Relaxed surfaces of Sc3Cu4Si4 (Immm)

Miller indices refer to the conventional cell with roughly a = 3.9 Å, b = 6.4 Å, c = 13.0 Å. A slab's termination, or an adsorbate's site, needn't be the most stable one. Unless it was free, the lattice is the bulk crystal's, which may come from another functional.

A (121) slab (12 Cu, 9 Sc and 12 Si atoms), relaxed in RPBE:
33
Lattice="7.6269 0 0 -2.7726 9.0762 0 0 0 21.2473" pbc="T T F"
Si 5.148 1.358 7.646
Cu 1.861 8.177 7.628
Si 1.431 2.593 7.833
Cu -0.859 3.007 8.035
Sc 0.879 5.254 8.019
Cu 5.73 5.991 8.243
Sc 7.573 0.074 8.273
Si 3.418 6.554 8.3
Sc 3.861 3.731 8.42
Si -0.323 7.699 8.616
Cu 2.979 1.005 8.664
Cu 5.551 1.918 10.021
Si 6.252 4.325 9.961
Si 2.492 5.441 10.253
Sc 2.015 8.252 10.356
Sc 1.045 2.955 10.624
Cu 0.174 6.103 10.579
Cu -0.856 8.883 10.668
Sc 4.93 6.734 10.891
Si 7.226 0.469 10.994
Cu 4.167 3.992 11.227
Si 3.465 1.585 11.286
Cu -0.888 4.905 12.584
Si -0.359 7.287 12.631
Sc 5.857 2.179 12.827
Si 3.528 8.432 12.948
Sc 2.145 5.835 12.974
Cu 1.215 8.995 13.005
Sc 1.212 0.656 13.228
Cu 2.95 2.903 13.213
Si 0.66 3.316 13.414
Si 4.57 4.552 13.602
Cu 5.084 6.809 13.62

A (121) slab with O added as an adsorbate (12 Cu, 1 O, 9 Sc and 12 Si atoms), relaxed in RPBE with the first 17 atoms held:
34
Lattice="7.6269 0 0 -2.7726 9.0762 0 0 0 21.2473" pbc="T T F"
Si 5.148 1.358 6.396
Cu 1.861 8.177 6.378
Si 1.431 2.593 6.583
Cu -0.859 3.007 6.785
Sc 0.879 5.254 6.769
Sc 7.573 0.074 7.023
Cu 5.73 5.991 6.993
Si 3.418 6.554 7.05
Sc 3.861 3.731 7.17
Cu 2.979 1.005 7.414
Si -0.323 7.699 7.366
Si 6.252 4.325 8.711
Cu 5.551 1.918 8.771
Si 2.492 5.441 9.003
Sc 2.015 8.252 9.106
Cu 0.174 6.103 9.329
Sc 1.045 2.955 9.374
Cu -0.85 8.883 9.442
Sc 4.925 6.73 9.619
Si 7.237 0.492 9.761
Si 3.48 1.59 10.009
Cu 4.166 3.98 9.973
Cu -0.921 4.88 11.286
Si -0.386 7.274 11.388
Si 3.473 8.366 11.621
Sc 5.879 2.131 11.726
Sc 2.163 5.886 11.722
Cu 1.162 9.004 11.744
Cu 2.939 2.895 11.921
Sc 1.102 0.672 12.078
Si 0.696 3.445 12.191
Si 4.551 4.538 12.354
Cu 5.063 6.796 12.354
O -0.075 2.113 13.017
